Relaxed structures from a DFT study of interstitial H in amorphous Ga-Zn oxide (Ga:Zn = 1:1)

They can include metastable forms and reference structures, such as a clean host or a free molecule. Learned potentials proposed many of the starting structures, and made any amorphous part.

A periodic cell (Ga36HO90Zn36, charge -1), relaxed in r2SCAN:
163
Lattice="12.7133 0 0 0 12.7133 0 0 0 12.7133" pbc="T T T"
Zn 3.663 8.995 0.015
Zn 2.608 12.239 0.145
Ga 6.918 9.306 0.236
O 2.986 1.526 0.284
O 9.643 3.583 0.385
Ga 4.499 6.062 0.385
O 8.048 10.721 0.549
O 5.234 9.89 0.564
O 12.502 9.148 0.694
Zn 4.966 1.79 0.794
O 3.003 5.066 0.849
O 0.409 6.559 0.836
Ga 1.437 2.38 0.88
O 5.797 12.619 0.946
O 7.013 2.494 1.011
Zn 12.365 12.34 1.109
Ga 7.691 12.471 1.083
O 7.509 7.952 1.33
O 10.734 11.344 1.391
Ga 6.417 4.153 1.459
O 0.127 1.345 1.599
O 2.999 8.211 1.678
Zn 9.335 8.226 1.709
Zn 9.55 4.849 1.818
Zn 1.167 8.027 1.829
Ga 4.974 11.168 1.891
O 3.148 11.398 1.87
O 4.824 3.36 2.113
O 5.143 6.375 2.144
O 10.348 6.598 2.081
Ga 11.737 9.855 2.3
O 1.823 3.115 2.543
Ga 3.166 4.322 2.712
O 7.611 4.898 2.659
Zn 6.968 6.787 2.744
O 0.213 11.171 2.672
O 8.236 0.002 2.789
Ga 3.816 7.333 3.044
O 10.018 9.481 3.073
Zn 9.802 11.668 3.168
O 12.571 8.312 3.292
O 6.066 10.731 3.28
Ga 1.89 11.285 3.289
Zn 0.802 1.611 3.473
O 9.954 3.889 3.465
Ga 11.501 6.779 3.496
O 2.75 5.936 3.589
O 5.004 0.695 3.711
Ga 5.198 2.487 3.764
O 12.535 5.293 3.765
Zn 6.718 12.457 3.978
O 1.876 0.18 4.138
Ga 8.29 3.751 4.268
O 4.56 8.386 4.32
O 2.019 9.718 4.301
O 3.922 3.606 4.432
Ga 11.517 3.926 4.404
Zn 6.347 9.206 4.37
O 6.834 2.646 4.492
O 7.596 7.621 4.464
O 12.211 2.284 4.728
Zn 9.476 8.559 4.738
Zn 1.408 5.547 4.9
O 10.519 12.149 4.871
Zn 3.567 0.292 4.966
O 10.802 7.217 5.156
Zn 0.448 8.835 5.152
Ga 3.52 9.578 5.297
Zn 10.725 1.211 5.4
O 9.115 2.395 5.598
O 8.275 4.885 5.733
O 3.916 11.275 5.758
Ga 7.502 6.507 5.99
O 7.033 12.397 5.957
Zn 7.392 1.611 6.137
Ga 3.236 3.323 6.091
O 1.584 4.034 6.077
O 0.923 7.042 6.142
O 11.287 4.475 6.239
O 9.446 9.752 6.209
Zn 11.086 10.93 6.226
O 6.268 9.614 6.308
O 3.568 1.522 6.508
O 12.667 9.933 6.628
Zn 11.639 6.365 6.673
O 5.692 6.601 6.729
Zn 8.06 10.958 6.723
Ga 9.731 3.647 6.839
Zn 5.477 11.463 6.787
O 3.488 8.56 6.9
Zn 0.155 3.051 6.994
H 0.76 1.374 7.262
O 11 2.13 7.348
Ga 5.35 8.374 7.291
O 4.462 3.843 7.388
O 8.307 7.053 7.518
Ga 2.165 7.378 7.461
Zn 2.164 0.891 7.81
O 6.798 2.031 7.934
Zn 9.079 8.717 7.896
Zn 4.922 2.031 8.044
Ga 4.908 5.466 8.001
O 10.743 11.841 8.018
Zn 0.952 10.315 8.2
O 8.925 3.992 8.436
O 3.128 6.066 8.406
Ga 10.723 0.868 8.625
O 8.104 10.308 8.572
O 11.665 6.279 8.652
O 5.179 11.242 8.672
O 2.034 11.809 8.73
Zn 7.91 5.682 8.847
O 1.236 8.293 8.776
O 1.028 3.671 8.86
O 10.649 8.929 9.023
O 5.616 8.6 9.073
O 3.697 1.107 9.193
Ga 8.027 2.544 9.183
Ga 12.157 7.926 9.299
Ga 10.864 10.699 9.449
O 9.03 0.994 9.453
O 6.018 5.532 9.491
Ga 3.711 11.926 9.498
Ga 2.36 4.719 9.563
Ga 6.567 10.187 9.55
O 11.99 1.005 9.892
O 12.648 10.654 10.005
Ga 0.126 2.653 10.128
Ga 10.754 5.372 10.064
O 9.109 6.206 10.212
O 11.254 3.609 10.362
O 3.697 3.76 10.389
Zn 0.719 12.514 10.423
Zn 5.755 7.303 10.506
Zn 2.027 7.688 10.677
O 6.91 11.632 10.73
Ga 8.551 12.437 10.736
O 1.532 1.614 10.815
O 7.551 3.156 10.825
Ga 3.351 1.967 10.936
O 1.728 5.84 10.9
O 9.943 11.275 10.908
Zn 5.663 3.849 10.961
O 12.585 8.163 11.065
Zn 8.866 7.726 11.23
O 7.154 8.668 11.194
O 3.778 11.92 11.315
O 5.15 1.849 11.509
O 2.275 9.352 11.5
Zn 5.552 12.618 11.621
Ga 0.534 9.915 11.745
O 11.248 5.832 11.801
O 4.32 7.303 11.788
O 8.489 0.684 12.348
O 0.79 11.717 12.306
Ga 8.292 2.553 12.421
Zn 11.345 3.932 12.359
O 0.578 3.657 12.515
O 10.059 8.447 12.54
O 5.9 4.958 12.597
Ga 11.729 7.425 12.586
Zn 9.886 10.441 12.644
Ga 1.393 5.322 12.657

A periodic cell (Ga36HO90Zn36, charge -1), relaxed in HSE06:
163
Lattice="12.7133 0 0 0 12.7133 0 0 0 12.7133" pbc="T T T"
Zn 3.671 8.965 0.016
Zn 2.615 12.24 0.135
O 2.978 1.526 0.284
Ga 6.921 9.257 0.283
O 9.64 3.567 0.38
Ga 4.496 6.052 0.382
O 8.033 10.708 0.493
O 5.239 9.875 0.556
O 12.521 9.152 0.685
Zn 4.962 1.782 0.796
O 3.004 5.06 0.85
O 0.422 6.564 0.833
Ga 1.433 2.375 0.889
O 5.795 12.603 0.936
O 7.006 2.493 1
Zn 12.364 12.331 1.103
Ga 7.687 12.439 1.059
O 10.737 11.322 1.375
Ga 6.415 4.146 1.46
O 7.506 8.034 1.511
O 0.122 1.339 1.595
O 3.008 8.204 1.688
Zn 9.358 8.201 1.749
Zn 9.545 4.809 1.839
Zn 1.176 8.028 1.829
Ga 4.969 11.146 1.876
O 3.149 11.397 1.865
O 4.827 3.357 2.115
O 5.145 6.364 2.137
O 10.332 6.56 2.128
Ga 11.746 9.847 2.288
O 1.836 3.1 2.547
Ga 3.167 4.315 2.705
O 7.604 4.876 2.666
O 0.217 11.162 2.662
Zn 6.965 6.751 2.795
O 8.234 12.685 2.757
Ga 3.824 7.316 3.04
O 10.049 9.481 3.089
Zn 9.81 11.659 3.159
O 12.573 8.303 3.284
O 6.043 10.729 3.278
Ga 1.89 11.276 3.283
Zn 0.787 1.604 3.468
O 9.945 3.866 3.49
Ga 11.508 6.777 3.507
O 2.756 5.926 3.581
O 5.001 0.721 3.709
Ga 5.206 2.505 3.767
O 12.528 5.288 3.783
Zn 6.707 12.464 3.937
O 1.863 0.171 4.125
Ga 8.284 3.762 4.297
O 4.557 8.364 4.323
O 2.024 9.707 4.285
O 3.933 3.62 4.429
Ga 11.507 3.929 4.417
Zn 6.338 9.197 4.365
O 6.834 2.657 4.502
O 7.594 7.621 4.506
O 12.207 2.292 4.731
Zn 9.485 8.546 4.746
Zn 3.551 0.311 4.942
Zn 1.414 5.551 4.895
O 10.516 12.155 4.866
Zn 0.457 8.832 5.146
O 10.828 7.224 5.168
Ga 3.52 9.565 5.282
Zn 10.715 1.219 5.386
O 9.106 2.4 5.613
O 8.259 4.903 5.745
O 3.898 11.273 5.697
O 7.042 12.407 5.914
Ga 7.495 6.52 6.026
Zn 7.38 1.618 6.143
Ga 3.249 3.344 6.084
O 1.597 4.043 6.075
O 0.945 7.046 6.145
O 11.28 4.47 6.25
O 9.453 9.758 6.2
Zn 11.094 10.938 6.225
O 6.248 9.628 6.309
O 3.557 1.54 6.495
O 12.691 9.961 6.605
Zn 11.66 6.356 6.677
Zn 8.083 10.985 6.67
Zn 5.467 11.489 6.692
O 5.687 6.631 6.767
Ga 9.743 3.623 6.86
O 3.492 8.574 6.906
Zn 0.165 3.055 6.978
H 0.725 1.375 7.256
Ga 5.348 8.4 7.316
O 10.991 2.127 7.354
O 4.47 3.867 7.38
O 8.291 7.075 7.55
Ga 2.173 7.389 7.465
Zn 2.152 0.916 7.787
O 6.78 1.992 7.946
Zn 9.068 8.748 7.898
Zn 4.904 2.053 8.041
Ga 4.907 5.48 8.019
O 10.754 11.847 8.021
Zn 0.953 10.329 8.193
O 8.891 3.96 8.423
O 3.125 6.074 8.414
O 8.091 10.364 8.527
Ga 10.718 0.866 8.626
O 5.138 11.347 8.587
O 11.695 6.292 8.659
O 2.018 11.84 8.716
O 1.244 8.304 8.773
O 1.043 3.669 8.856
Zn 7.927 5.675 8.864
O 10.676 8.951 8.976
O 5.628 8.69 9.099
O 3.668 1.148 9.192
Ga 8.011 2.52 9.182
Ga 12.166 7.945 9.291
Ga 6.509 10.331 9.406
Ga 10.879 10.704 9.446
O 9.029 0.981 9.455
O 6.02 5.56 9.494
Ga 3.685 11.979 9.477
Ga 2.358 4.728 9.57
O 11.994 1.009 9.878
O 12.655 10.656 10.006
Ga 0.135 2.649 10.108
Ga 10.811 5.377 10.071
O 9.155 6.154 10.212
O 11.288 3.617 10.364
O 3.696 3.773 10.391
Zn 0.712 12.522 10.43
Zn 5.767 7.337 10.523
Zn 2.036 7.683 10.672
O 6.89 11.64 10.688
Ga 8.548 12.417 10.728
O 1.524 1.631 10.831
O 7.542 3.131 10.822
Ga 3.341 1.986 10.942
O 1.716 5.835 10.905
O 9.933 11.254 10.895
Zn 5.664 3.852 10.974
O 12.581 8.176 11.056
Zn 8.876 7.584 11.34
O 7.181 8.46 11.345
O 3.773 11.922 11.284
O 5.133 1.848 11.512
O 2.277 9.343 11.509
Zn 5.541 12.616 11.621
Ga 0.55 9.918 11.743
O 11.267 5.834 11.812
O 4.285 7.275 11.775
O 8.47 0.67 12.332
O 0.795 11.718 12.3
Ga 8.287 2.54 12.418
Zn 11.346 3.925 12.358
O 0.577 3.663 12.552
O 5.903 4.957 12.606
Ga 11.759 7.43 12.58
O 10.076 8.409 12.587
Zn 9.876 10.409 12.634
Ga 1.394 5.316 12.664

A periodic cell (Ga36HO90Zn36, charge +1), relaxed in r2SCAN:
163
Lattice="12.7133 0 0 0 12.7133 0 0 0 12.7133" pbc="T T T"
O 2.914 1.521 0.116
Zn 3.634 9.009 0.073
Zn 2.67 12.164 0.114
Ga 6.877 9.333 0.296
Ga 4.428 6.061 0.408
O 9.684 3.542 0.459
O 8.019 10.734 0.587
O 0.309 6.409 0.729
O 12.509 9.083 0.676
O 5.202 9.823 0.732
Zn 4.987 1.787 0.848
Ga 1.391 2.346 0.806
O 2.966 4.991 0.82
O 5.795 12.633 1.012
O 7.026 2.516 1.085
Zn 12.381 12.316 1.062
O 7.561 7.855 1.17
Ga 7.692 12.479 1.163
O 10.738 11.358 1.364
O 0.076 1.343 1.524
Ga 6.349 4.156 1.493
O 2.939 8.046 1.625
Zn 9.34 8.245 1.724
Zn 1.102 7.863 1.773
Zn 9.559 4.831 1.853
O 3.152 11.412 1.871
Ga 4.972 11.193 1.968
O 5.131 6.364 2.143
O 10.3 6.586 2.11
O 4.796 3.299 2.201
Ga 11.754 9.825 2.271
O 1.733 3.131 2.435
Ga 3.118 4.255 2.727
O 7.56 4.895 2.683
Zn 6.969 6.807 2.667
O 0.197 11.165 2.652
O 8.242 0.011 2.871
O 10.052 9.476 3.043
Ga 3.797 7.313 3.056
Zn 9.942 11.854 3.111
O 12.588 8.281 3.279
O 6.086 10.784 3.34
Ga 1.877 11.308 3.264
Zn 0.745 1.611 3.412
O 9.881 3.865 3.523
Ga 11.447 6.812 3.518
O 2.766 5.881 3.6
O 12.466 5.321 3.798
Ga 5.147 2.432 3.892
O 4.944 0.65 4.01
O 1.845 0.207 4.084
Zn 6.724 12.477 4.12
Ga 8.183 3.733 4.19
O 4.542 8.411 4.295
O 2.045 9.738 4.254
Ga 11.471 3.93 4.423
O 7.588 7.661 4.391
Zn 6.326 9.23 4.37
O 6.843 2.559 4.548
O 3.749 3.455 4.476
O 12.202 2.317 4.659
Zn 9.452 8.604 4.712
Zn 1.365 5.609 4.872
O 10.603 12.235 4.894
Zn 0.487 8.881 5.122
Zn 3.374 0.305 5.19
O 10.744 7.283 5.168
Ga 3.508 9.6 5.3
H 9.555 10.971 5.29
Zn 10.829 1.297 5.591
O 8.138 4.893 5.665
O 9.38 10.165 5.842
O 9.181 2.418 5.865
Ga 7.434 6.572 5.905
O 3.867 11.272 5.875
O 0.9 7.108 6.127
O 7.059 12.366 6.13
Ga 3.044 3.304 6.155
O 1.487 4.209 6.182
Zn 7.48 1.559 6.268
O 11.179 4.534 6.261
O 6.291 9.582 6.322
Zn 11.417 11.203 6.299
Zn 11.628 6.452 6.647
O 0.131 10.043 6.61
O 2.96 1.545 6.68
Ga 9.46 4.019 6.733
O 5.681 6.591 6.681
Zn 5.455 11.458 6.846
O 3.494 8.545 6.884
Zn 7.932 10.763 6.954
Zn 0.026 3.393 7.15
O 4.456 3.782 7.299
Ga 5.329 8.366 7.298
O 11.537 1.904 7.389
O 8.391 6.969 7.374
Ga 2.177 7.358 7.434
Ga 4.909 5.417 7.918
O 6.929 2.283 8
O 10.843 11.909 8.08
Zn 5.066 2.221 8.258
Zn 1.075 10.314 8.252
Zn 2.27 1.067 8.369
O 3.155 6.028 8.352
O 9.063 4.194 8.523
Zn 9.059 8.314 8.486
O 11.677 6.295 8.603
O 8.19 10.037 8.694
O 5.215 10.981 8.715
Ga 10.902 0.924 8.763
Zn 7.791 5.753 8.816
O 1.319 8.28 8.788
O 10.828 8.972 8.787
O 1.035 3.674 8.893
O 2.117 11.816 8.855
O 5.744 8.43 9.046
O 4.122 0.969 9.284
Ga 8.204 2.664 9.251
Ga 12.241 7.915 9.269
Ga 10.896 10.678 9.434
O 9.151 1.078 9.485
Ga 2.428 4.691 9.527
O 5.985 5.465 9.454
Ga 3.835 11.8 9.557
Ga 6.63 10.052 9.688
Ga 10.615 5.421 9.907
O 9.09 6.638 9.944
O 12.674 10.628 10.024
O 11.988 1.069 10.22
O 1.752 1.528 10.288
Ga 0.169 2.731 10.271
O 3.787 3.677 10.27
O 11.223 3.683 10.254
Zn 5.649 7.235 10.511
Zn 0.714 12.472 10.476
Zn 2.123 7.66 10.691
O 6.983 11.685 10.654
Ga 8.619 12.497 10.75
Ga 3.489 1.906 10.941
O 7.661 3.245 10.888
O 1.781 5.804 10.856
O 9.955 11.259 10.885
Zn 5.728 3.847 10.988
O 12.599 8.114 11.046
O 7.044 8.735 11.232
O 3.919 11.857 11.376
Zn 8.721 7.681 11.459
O 2.296 9.343 11.503
O 5.252 1.885 11.614
Zn 5.668 12.647 11.637
O 10.957 5.875 11.71
Ga 0.547 9.868 11.747
O 4.247 7.286 11.785
O 0.58 3.523 12.214
Zn 11.235 3.991 12.219
O 0.839 11.683 12.311
O 8.476 0.684 12.395
Ga 8.305 2.553 12.499
Ga 11.672 7.386 12.511
O 5.846 4.957 12.622
Ga 1.395 5.237 12.573
O 10.051 8.473 12.554
Zn 9.849 10.462 12.639

A periodic cell (Ga36HO90Zn36, charge +1), relaxed in HSE06:
163
Lattice="12.7133 0 0 0 12.7133 0 0 0 12.7133" pbc="T T T"
O 2.901 1.526 0.106
Zn 3.643 8.973 0.085
Zn 2.673 12.17 0.116
Ga 6.882 9.327 0.289
O 9.677 3.545 0.443
Ga 4.44 6.045 0.418
O 8.015 10.732 0.578
O 0.322 6.422 0.718
O 12.509 9.092 0.667
O 5.209 9.828 0.707
Zn 4.984 1.779 0.845
Ga 1.388 2.351 0.804
O 2.97 4.994 0.828
O 5.795 12.626 1.007
O 7.028 2.509 1.076
Zn 12.385 12.316 1.064
O 7.56 7.861 1.178
Ga 7.688 12.473 1.154
O 10.74 11.361 1.374
O 0.078 1.347 1.518
Ga 6.354 4.138 1.497
O 2.939 8.053 1.654
Zn 9.35 8.218 1.712
Zn 1.101 7.872 1.771
Zn 9.557 4.807 1.865
O 3.158 11.416 1.874
Ga 4.973 11.181 1.952
O 5.13 6.361 2.15
O 10.294 6.564 2.131
O 4.802 3.291 2.204
Ga 11.754 9.826 2.267
O 1.744 3.126 2.43
O 0.207 11.154 2.638
Ga 3.125 4.247 2.728
O 7.555 4.884 2.683
Zn 6.969 6.799 2.667
O 8.23 0.002 2.859
O 10.062 9.453 3.027
Ga 3.796 7.297 3.064
Zn 9.942 11.883 3.11
O 12.588 8.281 3.276
O 6.07 10.769 3.33
Ga 1.879 11.307 3.262
Zn 0.743 1.613 3.408
O 9.871 3.85 3.536
Ga 11.446 6.82 3.522
O 2.773 5.866 3.606
O 12.452 5.325 3.815
Ga 5.154 2.433 3.896
O 4.946 0.659 4.011
O 1.839 0.202 4.082
Zn 6.71 12.457 4.11
Ga 8.174 3.741 4.196
O 4.527 8.401 4.303
O 2.043 9.749 4.263
Ga 11.46 3.932 4.428
O 7.581 7.657 4.399
Zn 6.307 9.223 4.378
O 3.76 3.454 4.475
O 12.191 2.322 4.644
O 6.842 2.569 4.553
Zn 9.454 8.607 4.701
Zn 1.364 5.599 4.871
O 10.606 12.232 4.896
Zn 0.493 8.878 5.125
Zn 3.37 0.305 5.182
O 10.753 7.296 5.171
Ga 3.505 9.599 5.3
H 9.574 10.977 5.287
Zn 10.832 1.302 5.587
O 8.136 4.899 5.664
O 9.383 10.171 5.827
O 9.178 2.411 5.872
Ga 7.429 6.576 5.914
O 3.869 11.269 5.863
O 0.913 7.102 6.13
O 7.054 12.355 6.118
Ga 3.056 3.31 6.151
O 1.49 4.19 6.173
Zn 7.479 1.547 6.265
O 11.167 4.529 6.266
O 6.28 9.579 6.327
Zn 11.409 11.205 6.315
Zn 11.634 6.445 6.641
O 0.127 10.045 6.61
O 3.002 1.555 6.687
Ga 9.449 4.011 6.729
O 5.681 6.602 6.697
Zn 5.449 11.455 6.843
O 3.492 8.547 6.883
Zn 7.932 10.756 6.937
Zn 0.024 3.398 7.155
O 4.455 3.804 7.299
Ga 5.322 8.372 7.309
O 11.555 1.889 7.39
O 8.377 6.971 7.382
Ga 2.18 7.362 7.435
Ga 4.908 5.43 7.929
O 6.908 2.229 8.003
O 10.851 11.914 8.097
Zn 5.041 2.216 8.227
Zn 1.077 10.326 8.245
Zn 2.275 1.058 8.362
O 3.152 6.033 8.355
O 9.025 4.159 8.504
Zn 9.062 8.316 8.483
O 11.682 6.319 8.606
O 8.172 10.029 8.681
O 5.217 11.007 8.717
Ga 10.901 0.931 8.765
Zn 7.81 5.736 8.824
O 1.319 8.286 8.781
O 10.826 8.986 8.798
O 1.034 3.694 8.901
O 2.119 11.822 8.85
O 5.703 8.458 9.06
Ga 8.179 2.64 9.24
O 4.113 0.975 9.289
Ga 12.244 7.939 9.261
Ga 10.905 10.687 9.447
O 9.151 1.073 9.485
Ga 2.431 4.698 9.534
O 5.989 5.483 9.453
Ga 3.833 11.811 9.556
Ga 6.625 10.061 9.679
Ga 10.649 5.452 9.926
O 9.108 6.627 9.948
O 12.679 10.634 10.029
O 11.984 1.09 10.219
O 1.745 1.541 10.278
Ga 0.17 2.745 10.267
O 3.784 3.678 10.267
O 11.234 3.711 10.251
Zn 5.653 7.245 10.515
Zn 0.706 12.489 10.481
Zn 2.102 7.67 10.679
O 6.986 11.683 10.652
Ga 8.618 12.493 10.749
Ga 3.481 1.908 10.936
O 7.65 3.218 10.879
O 1.8 5.808 10.867
O 9.953 11.258 10.887
Zn 5.724 3.837 11.001
O 12.606 8.125 11.035
O 7.057 8.725 11.228
O 3.911 11.864 11.368
Zn 8.731 7.676 11.46
O 2.298 9.333 11.522
O 5.237 1.881 11.616
Zn 5.662 12.644 11.631
O 10.972 5.89 11.722
Ga 0.561 9.878 11.749
O 4.266 7.272 11.807
O 0.583 3.534 12.22
Zn 11.234 3.998 12.216
O 0.841 11.69 12.307
O 8.475 0.679 12.391
Ga 8.304 2.546 12.491
Ga 11.692 7.403 12.503
O 5.85 4.942 12.636
Ga 1.404 5.24 12.577
O 10.062 8.471 12.553
Zn 9.848 10.466 12.648

A periodic cell (Ga36HO90Zn36, charge +1), relaxed in r2SCAN:
163
Lattice="12.7133 0 0 0 12.7133 0 0 0 12.7133" pbc="T T T"
Zn 3.659 8.968 0.04
O 2.966 1.535 0.108
Zn 2.654 12.194 0.095
Ga 6.897 9.337 0.26
Ga 4.473 6.028 0.387
O 9.691 3.55 0.461
O 5.208 9.886 0.626
O 8.023 10.745 0.597
O 12.5 9.103 0.697
Zn 5.014 1.812 0.815
Ga 1.449 2.365 0.759
O 2.974 5.011 0.81
O 0.375 6.452 0.779
O 5.804 12.653 1.003
O 7.041 2.505 1.083
Zn 12.345 12.309 1.059
Ga 7.71 12.494 1.152
O 7.502 7.942 1.287
O 10.725 11.36 1.428
O 0.155 1.321 1.483
Ga 6.387 4.149 1.496
O 2.943 8.239 1.707
Zn 9.321 8.233 1.702
Zn 9.572 4.856 1.843
Zn 1.121 7.912 1.799
Ga 4.996 11.19 1.916
O 3.177 11.533 1.901
O 10.354 6.606 2.05
O 5.106 6.365 2.141
O 4.808 3.326 2.193
Ga 11.731 9.839 2.293
O 1.794 3.105 2.417
O 0.229 11.159 2.646
Ga 3.132 4.301 2.706
O 7.578 4.908 2.683
Zn 6.937 6.809 2.71
O 8.206 12.709 2.879
Ga 3.792 7.343 3.047
O 10.022 9.477 3.062
Ga 1.92 11.159 3.185
Zn 9.844 11.752 3.236
Zn 0.67 1.737 3.322
O 12.578 8.306 3.301
O 6.008 10.789 3.359
O 9.903 3.883 3.508
Ga 11.464 6.802 3.5
O 2.732 5.92 3.563
O 12.481 5.3 3.769
Ga 5.138 2.49 3.889
O 4.877 0.709 4.003
Zn 6.664 12.501 4.077
O 1.713 0.113 4.198
Ga 8.211 3.739 4.194
O 4.55 8.398 4.316
O 2.05 9.735 4.322
Ga 11.475 3.935 4.437
O 7.589 7.654 4.415
Zn 6.341 9.222 4.361
O 6.836 2.585 4.528
O 3.738 3.505 4.477
O 12.217 2.31 4.668
Zn 9.475 8.623 4.737
Zn 1.361 5.631 4.866
O 10.652 12.223 4.896
H 1.047 12.596 4.866
O 10.736 7.218 5.146
Zn 0.446 8.882 5.158
Zn 3.451 0.326 5.253
Ga 3.546 9.591 5.334
Zn 10.828 1.254 5.599
O 8.164 4.9 5.67
O 9.185 2.426 5.804
Ga 7.468 6.579 5.938
O 3.868 11.285 5.888
O 0.897 7.113 6.125
O 7.025 12.418 6.067
Zn 7.473 1.602 6.243
Ga 3.019 3.327 6.153
O 1.467 4.238 6.183
O 9.473 9.8 6.219
O 11.195 4.516 6.261
O 6.267 9.598 6.302
Zn 11.095 10.987 6.292
O 2.774 1.556 6.603
O 0.031 10.051 6.605
Ga 9.475 3.999 6.727
Zn 11.623 6.441 6.657
O 5.696 6.583 6.686
Zn 8.063 10.956 6.789
O 3.502 8.543 6.912
Zn 5.489 11.419 6.858
Zn 0.022 3.385 7.159
O 4.443 3.765 7.294
Ga 5.354 8.359 7.297
O 11.522 1.89 7.383
O 8.39 7.015 7.429
Ga 2.164 7.365 7.444
Ga 4.914 5.41 7.914
Zn 9.124 8.688 7.875
O 6.949 2.281 7.992
O 10.821 11.859 8.112
Zn 0.98 10.336 8.23
Zn 5.109 2.262 8.313
O 3.15 6.02 8.334
Zn 2.231 1.095 8.359
O 9.075 4.166 8.494
O 11.66 6.273 8.611
O 8.167 10.251 8.605
O 5.194 11.002 8.716
Ga 10.904 0.882 8.75
Zn 7.841 5.8 8.848
O 1.255 8.276 8.774
O 2.072 11.826 8.829
O 1.047 3.655 8.893
O 5.778 8.458 9.04
O 10.681 8.903 9.022
O 4.086 0.985 9.212
Ga 8.235 2.663 9.243
Ga 12.179 7.892 9.309
O 5.995 5.467 9.442
O 9.158 1.066 9.478
Ga 2.438 4.69 9.521
Ga 10.856 10.662 9.493
Ga 3.798 11.814 9.52
Ga 6.661 10.095 9.633
Ga 10.645 5.36 9.95
O 12.654 10.609 10.037
O 12.008 1.036 10.193
O 3.808 3.669 10.239
O 9.058 6.306 10.188
O 1.758 1.523 10.31
Ga 0.173 2.703 10.263
O 11.22 3.611 10.271
Zn 5.711 7.258 10.503
Zn 0.719 12.446 10.46
Zn 2.045 7.685 10.655
O 6.976 11.691 10.672
Ga 8.612 12.499 10.747
Ga 3.511 1.894 10.913
O 7.67 3.219 10.877
O 1.827 5.814 10.854
O 9.96 11.287 10.946
Zn 5.761 3.861 10.955
O 12.628 8.109 11.073
Zn 8.848 7.812 11.22
O 7.12 8.764 11.195
O 3.874 11.932 11.338
O 2.302 9.346 11.498
O 5.273 1.881 11.571
Zn 5.655 12.633 11.634
O 11.214 5.825 11.697
O 4.329 7.291 11.809
Ga 0.547 9.866 11.758
O 0.613 3.533 12.218
Zn 11.261 3.955 12.239
O 0.833 11.684 12.321
O 8.499 0.693 12.397
Ga 8.319 2.556 12.488
O 10.058 8.467 12.534
O 5.876 4.925 12.62
Ga 1.389 5.269 12.562
Ga 11.693 7.384 12.555
Zn 9.857 10.465 12.682
